Relaxed crystal structures

CsAlGeO4 (Pna21), relaxed in r2SCAN:
{"group": "Pna2_1", "cell": {"a": 9.358, "b": 9.475, "c": 5.487}, "sites": [["Cs", "4a", 0.4994, 0.2027, 0.75], ["Ge", "4a", 0.1849, 0.0861, 0.2626], ["Al", "4a", 0.3158, 0.4147, 0.2623], ["O", "4a", 0.0004, 0.0964, 0.266], ["O", "4a", 0.2491, 0.2506, 0.3497], ["O", "4a", 0.2475, 0.9613, 0.4721], ["O", "4a", 0.2467, 0.0407, 0.9729]]}

CsAlSnO4 (P21), relaxed in r2SCAN:
{"group": "P2_1", "cell": {"a": 9.592, "b": 5.797, "c": 9.405, "beta": 89.76}, "sites": [["Cs", "2a", 0.1891, 0.7847, 0.4967], ["Cs", "2a", 0.3134, 0.76, -0.0082], ["Sn", "2a", 0.0954, 0.2604, 0.1799], ["Sn", "2a", 0.4313, 0.2872, 0.675], ["Al", "2a", 0.1007, 0.2616, 0.8112], ["Al", "2a", 0.4239, 0.2794, 0.3099], ["O", "2a", 0.1628, 0.2893, 0.9858], ["O", "2a", 0.4881, 0.2231, 0.4807], ["O", "2a", 0.2446, 0.3373, 0.3103], ["O", "2a", 0.2327, 0.3472, 0.6924], ["O", "2a", 0.9439, 0.4721, 0.2248], ["O", "2a", 0.0439, 0.942, 0.2192], ["O", "2a", 0.5165, 0.5034, 0.2269], ["O", "2a", 0.4638, 1.0203, 0.2203]]}

CsAlGeO4 (P21), relaxed in r2SCAN:
{"group": "P2_1", "cell": {"a": 9.4, "b": 5.517, "c": 9.336, "beta": 91.42}, "sites": [["Cs", "2a", 0.2035, 0.765, 0.5089], ["Cs", "2a", 0.3128, 0.7386, 0.9897], ["Ge", "2a", 0.0857, 0.24, 0.1811], ["Ge", "2a", 0.4125, 0.2641, 0.3203], ["Al", "2a", 0.0996, 0.2438, 0.8218], ["Al", "2a", 0.4241, 0.2665, 0.6869], ["O", "2a", 0.1413, 0.263, 0.0064], ["O", "2a", 0.4418, 0.2555, 0.5025], ["O", "2a", 0.2288, 0.328, 0.2966], ["O", "2a", 0.2509, 0.3197, 0.7322], ["O", "2a", 0.9506, 0.4431, 0.2215], ["O", "2a", 0.0407, 0.9439, 0.2259], ["O", "2a", 0.5104, 0.4919, 0.2396], ["O", "2a", 0.4584, 0.9903, 0.2419]]}

CsAlGeO4 (P21), relaxed in r2SCAN0:
{"group": "P2_1", "cell": {"a": 9.402, "b": 5.49, "c": 9.263, "beta": 91.39}, "sites": [["Cs", "2a", 0.2047, 0.765, 0.5087], ["Cs", "2a", 0.31, 0.7419, 0.99], ["Ge", "2a", 0.0848, 0.2461, 0.1826], ["Ge", "2a", 0.4131, 0.2668, 0.3195], ["Al", "2a", 0.0981, 0.2496, 0.8197], ["Al", "2a", 0.4231, 0.269, 0.6876], ["O", "2a", 0.1327, 0.2656, 0.0056], ["O", "2a", 0.4375, 0.2594, 0.5024], ["O", "2a", 0.2322, 0.3324, 0.2903], ["O", "2a", 0.2517, 0.324, 0.7351], ["O", "2a", 0.9539, 0.4517, 0.2266], ["O", "2a", 0.0387, 0.9534, 0.2306], ["O", "2a", 0.5121, 0.4934, 0.2407], ["O", "2a", 0.4593, 0.9928, 0.2428]]}

KAlGeO4 (P21), relaxed in r2SCAN:
{"group": "P2_1", "cell": {"a": 9.038, "b": 5.46, "c": 8.584, "beta": 91.64}, "sites": [["K", "2a", 0.1965, 0.785, 0.5081], ["K", "2a", 0.3157, 0.7666, 0.9867], ["Ge", "2a", 0.0895, 0.2841, 0.1939], ["Ge", "2a", 0.4245, 0.3035, 0.3143], ["Al", "2a", 0.1029, 0.2891, 0.808], ["Al", "2a", 0.4363, 0.3079, 0.6905], ["O", "2a", 0.1516, 0.3225, 0.0067], ["O", "2a", 0.4987, 0.2659, 0.5008], ["O", "2a", 0.2344, 0.381, 0.3232], ["O", "2a", 0.2526, 0.3837, 0.7042], ["O", "2a", 0.9418, 0.4789, 0.2347], ["O", "2a", 0.0505, 0.9801, 0.2397], ["O", "2a", 0.5167, 0.5312, 0.2124], ["O", "2a", 0.4487, 0.0289, 0.2149]]}

CsAlGeO4 (Pmma), relaxed in r2SCAN:
{"group": "Pmma", "cell": {"a": 5.68, "b": 8.802, "c": 9.422}, "sites": [["Cs", "2e", 0.25, 0, 0.1568], ["Cs", "2f", 0.25, 0.5, 0.2682], ["Al", "4k", 0.25, 0.3155, 0.9045], ["Ge", "4k", 0.25, 0.1833, 0.5742], ["O", "2e", 0.25, 0, 0.4982], ["O", "2f", 0.25, 0.5, 0.8386], ["O", "4g", 0, 0.2684, 0], ["O", "4h", 0, 0.2756, 0.5], ["O", "4k", 0.25, 0.1861, 0.7541]]}

CsAlGeO4 (Pma2), relaxed in r2SCAN:
{"group": "Pma2", "cell": {"a": 9.478, "b": 9.41, "c": 5.457}, "sites": [["Cs", "2c", 0.25, 0.0506, 0], ["Cs", "2c", 0.25, 0.4485, 0.4947], ["Al", "4d", 0.0703, 0.838, 0.4783], ["Ge", "4d", 0.0674, 0.6635, 0.9879], ["O", "2a", 0, 0, 0.3988], ["O", "2b", 0, 0.5, 0.8796], ["O", "2c", 0.25, 0.6255, 0.9858], ["O", "2c", 0.25, 0.8352, 0.4585], ["O", "4d", 0.0045, 0.7015, 0.2776], ["O", "4d", 0.0143, 0.79, 0.7784]]}

KAlO(TeO3) (Cmc21), relaxed in r2SCAN:
{"group": "Cmc2_1", "cell": {"a": 5.544, "b": 16.535, "c": 4.957}, "sites": [["K", "4a", 0, 0.229, 0.4], ["Al", "4a", 0, 0.0529, 0.867], ["Te", "4a", 0, 0.5937, 0.5106], ["O", "4a", 0, 0.0424, 0.2157], ["O", "8b", 0.253, 0.112, 0.7662], ["O", "4a", 0, 0.6962, 0.3748]]}

CsAlO(TeO3) (Cmc21), relaxed in r2SCAN:
{"group": "Cmc2_1", "cell": {"a": 5.661, "b": 17.91, "c": 5.133}, "sites": [["Cs", "4a", 0, 0.226, 0.385], ["Al", "4a", 0, 0.0484, 0.862], ["Te", "4a", 0, 0.5846, 0.5325], ["O", "4a", 0, 0.0363, 0.1971], ["O", "8b", 0.2512, 0.1039, 0.7701], ["O", "4a", 0, 0.6763, 0.3782]]}

CsAlO(TeO3) (Pna21), relaxed in r2SCAN:
{"group": "Pna2_1", "cell": {"a": 8.262, "b": 11.649, "c": 5.861}, "sites": [["Cs", "4a", 0.4818, 0.1068, 0.64], ["Al", "4a", -0.0241, 0.0631, -0.0527], ["Te", "4a", 0.2232, 0.237, 0.1316], ["O", "4a", 0.0312, 0.0353, 0.2284], ["O", "4a", 0.1277, 0.1678, 0.8729], ["O", "4a", 0.7831, 0.1327, 0.9558], ["O", "4a", 0.4166, 0.1567, 0.1332]]}

CsAlO(TeO3) (Pnma), relaxed in r2SCAN:
{"group": "Pnma", "cell": {"a": 5.13, "b": 5.684, "c": 17.782}, "sites": [["Cs", "4c", 0.7103, 0.75, 0.9681], ["Al", "4c", 0.27, 0.75, 0.7988], ["Te", "4c", 0.9487, 0.25, 0.8364], ["O", "4c", 0.6051, 0.75, 0.7863], ["O", "8d", 0.1842, 0.0002, 0.8554], ["O", "4c", 0.7936, 0.25, 0.9286]]}
